Relaxed structures from a DFT study of Sb on Ta's site in Ta (Im-3m)

They can include metastable forms and reference structures, such as a clean host or a free molecule. Learned potentials proposed many of the starting structures, and made any amorphous part.

A periodic cell (SbTa215), relaxed in r2SCAN:
216
Lattice="-9.9163 9.9163 9.9163 9.9163 -9.9163 9.9163 9.9163 9.9163 -9.9163" pbc="T T T"
Ta 8.222 8.222 -8.222
Ta 6.593 6.593 -6.593
Ta 9.916 6.608 -6.608
Ta 6.608 9.916 -6.608
Ta 4.958 4.958 -4.958
Ta 8.268 4.956 -4.956
Ta 11.565 4.956 -4.956
Ta 4.956 8.268 -4.956
Ta 8.267 8.267 -4.963
Ta 4.956 11.565 -4.956
Ta 3.324 3.324 -3.324
Ta 6.609 3.301 -3.301
Ta 9.916 3.304 -3.304
Ta 13.223 3.301 -3.301
Ta 3.301 6.609 -3.301
Ta 6.616 6.616 -3.307
Ta 9.916 6.611 -3.306
Ta 3.304 9.916 -3.304
Ta 6.611 9.916 -3.306
Ta 3.301 13.223 -3.301
Ta 1.695 1.695 -1.695
Ta 8.262 1.653 -1.653
Ta 11.571 1.653 -1.653
Ta 8.265 4.958 -1.652
Ta 11.568 4.958 -1.652
Ta 1.653 8.262 -1.653
Ta 4.958 8.265 -1.652
Ta 8.264 8.264 -1.654
Ta 1.653 11.571 -1.653
Ta 4.958 11.568 -1.652
Ta 4.953 1.649 -1.649
Ta 14.879 1.649 -1.649
Ta 1.649 4.953 -1.649
Ta 4.96 4.96 -1.648
Ta 1.649 14.879 -1.649
Sb 0 0 0
Ta 3.31 0 0
Ta 6.624 0 0
Ta 9.916 0 0
Ta 13.208 0 0
Ta 16.522 0 0
Ta 0 3.31 0
Ta 3.309 3.309 0
Ta 6.611 3.305 0
Ta 9.916 3.305 0
Ta 13.222 3.305 0
Ta 0 6.624 0
Ta 3.305 6.611 0
Ta 6.613 6.613 0
Ta 9.916 6.611 0
Ta 0 9.916 0
Ta 3.305 9.916 0
Ta 6.611 9.916 0
Ta 0 13.208 0
Ta 3.305 13.222 0
Ta 0 16.522 0
Ta 4.953 -1.649 1.649
Ta 14.879 -1.649 1.649
Ta 4.953 1.649 1.649
Ta 14.879 1.649 1.649
Ta -1.649 4.953 1.649
Ta 1.649 4.953 1.649
Ta 4.96 4.96 1.648
Ta -1.649 14.879 1.649
Ta 1.649 14.879 1.649
Ta 1.695 -1.695 1.695
Ta 8.262 -1.653 1.653
Ta 11.571 -1.653 1.653
Ta -1.695 1.695 1.695
Ta 1.695 1.695 1.695
Ta 8.262 1.653 1.653
Ta 11.571 1.653 1.653
Ta 8.265 4.958 1.652
Ta 11.568 4.958 1.652
Ta -1.653 8.262 1.653
Ta 1.653 8.262 1.653
Ta 4.958 8.265 1.652
Ta 8.264 8.264 1.654
Ta -1.653 11.571 1.653
Ta 1.653 11.571 1.653
Ta 4.958 11.568 1.652
Ta 3.324 -3.324 3.324
Ta 6.609 -3.301 3.301
Ta 9.916 -3.304 3.304
Ta 13.223 -3.301 3.301
Ta 0 0 3.31
Ta 3.309 0 3.309
Ta 6.611 0 3.305
Ta 9.916 0 3.305
Ta 13.222 0 3.305
Ta -3.324 3.324 3.324
Ta 0 3.309 3.309
Ta 3.324 3.324 3.324
Ta 6.609 3.301 3.301
Ta 9.916 3.304 3.304
Ta 13.223 3.301 3.301
Ta -3.301 6.609 3.301
Ta 0 6.611 3.305
Ta 3.301 6.609 3.301
Ta 6.616 6.616 3.307
Ta 9.916 6.611 3.306
Ta -3.304 9.916 3.304
Ta 0 9.916 3.305
Ta 3.304 9.916 3.304
Ta 6.611 9.916 3.306
Ta -3.301 13.223 3.301
Ta 0 13.222 3.305
Ta 3.301 13.223 3.301
Ta 4.958 -4.958 4.958
Ta 8.268 -4.956 4.956
Ta 11.565 -4.956 4.956
Ta 8.265 -1.652 4.958
Ta 11.568 -1.652 4.958
Ta 1.649 -1.649 4.953
Ta 4.96 -1.648 4.96
Ta -1.649 1.649 4.953
Ta 1.649 1.649 4.953
Ta 4.96 1.648 4.96
Ta 8.265 1.652 4.958
Ta 11.568 1.652 4.958
Ta -4.958 4.958 4.958
Ta -1.648 4.96 4.96
Ta 1.648 4.96 4.96
Ta 4.958 4.958 4.958
Ta 8.268 4.956 4.956
Ta 11.565 4.956 4.956
Ta -4.956 8.268 4.956
Ta -1.652 8.265 4.958
Ta 1.652 8.265 4.958
Ta 4.956 8.268 4.956
Ta 8.267 8.267 4.963
Ta -4.956 11.565 4.956
Ta -1.652 11.568 4.958
Ta 1.652 11.568 4.958
Ta 4.956 11.565 4.956
Ta 6.593 -6.593 6.593
Ta 9.916 -6.608 6.608
Ta 3.301 -3.301 6.609
Ta 6.616 -3.307 6.616
Ta 9.916 -3.306 6.611
Ta 0 0 6.624
Ta 3.305 0 6.611
Ta 6.613 0 6.613
Ta 9.916 0 6.611
Ta -3.301 3.301 6.609
Ta 0 3.305 6.611
Ta 3.301 3.301 6.609
Ta 6.616 3.307 6.616
Ta 9.916 3.306 6.611
Ta -6.593 6.593 6.593
Ta -3.307 6.616 6.616
Ta 0 6.613 6.613
Ta 3.307 6.616 6.616
Ta 6.593 6.593 6.593
Ta 9.916 6.608 6.608
Ta -6.608 9.916 6.608
Ta -3.306 9.916 6.611
Ta 0 9.916 6.611
Ta 3.306 9.916 6.611
Ta 6.608 9.916 6.608
Ta 8.222 -8.222 8.222
Ta -8.222 8.222 8.222
Ta 8.222 8.222 8.222
Ta 4.956 -4.956 8.268
Ta 8.267 -4.963 8.267
Ta 1.653 -1.653 8.262
Ta 4.958 -1.652 8.265
Ta 8.264 -1.654 8.264
Ta -1.653 1.653 8.262
Ta 1.653 1.653 8.262
Ta 4.958 1.652 8.265
Ta 8.264 1.654 8.264
Ta -4.956 4.956 8.268
Ta -1.652 4.958 8.265
Ta 1.652 4.958 8.265
Ta 4.956 4.956 8.268
Ta 8.267 4.963 8.267
Ta -4.963 8.267 8.267
Ta -1.654 8.264 8.264
Ta 1.654 8.264 8.264
Ta 4.963 8.267 8.267
Ta 6.608 -6.608 9.916
Ta 3.304 -3.304 9.916
Ta 6.611 -3.306 9.916
Ta 0 0 9.916
Ta 3.305 0 9.916
Ta 6.611 0 9.916
Ta -3.304 3.304 9.916
Ta 0 3.305 9.916
Ta 3.304 3.304 9.916
Ta 6.611 3.306 9.916
Ta -6.608 6.608 9.916
Ta -3.306 6.611 9.916
Ta 0 6.611 9.916
Ta 3.306 6.611 9.916
Ta 6.608 6.608 9.916
Ta 4.956 -4.956 11.565
Ta 1.653 -1.653 11.571
Ta 4.958 -1.652 11.568
Ta -1.653 1.653 11.571
Ta 1.653 1.653 11.571
Ta 4.958 1.652 11.568
Ta -4.956 4.956 11.565
Ta -1.652 4.958 11.568
Ta 1.652 4.958 11.568
Ta 4.956 4.956 11.565
Ta 3.301 -3.301 13.223
Ta 0 0 13.208
Ta 3.305 0 13.222
Ta -3.301 3.301 13.223
Ta 0 3.305 13.222
Ta 3.301 3.301 13.223
Ta 1.649 -1.649 14.879
Ta -1.649 1.649 14.879
Ta 1.649 1.649 14.879
Ta 0 0 16.522
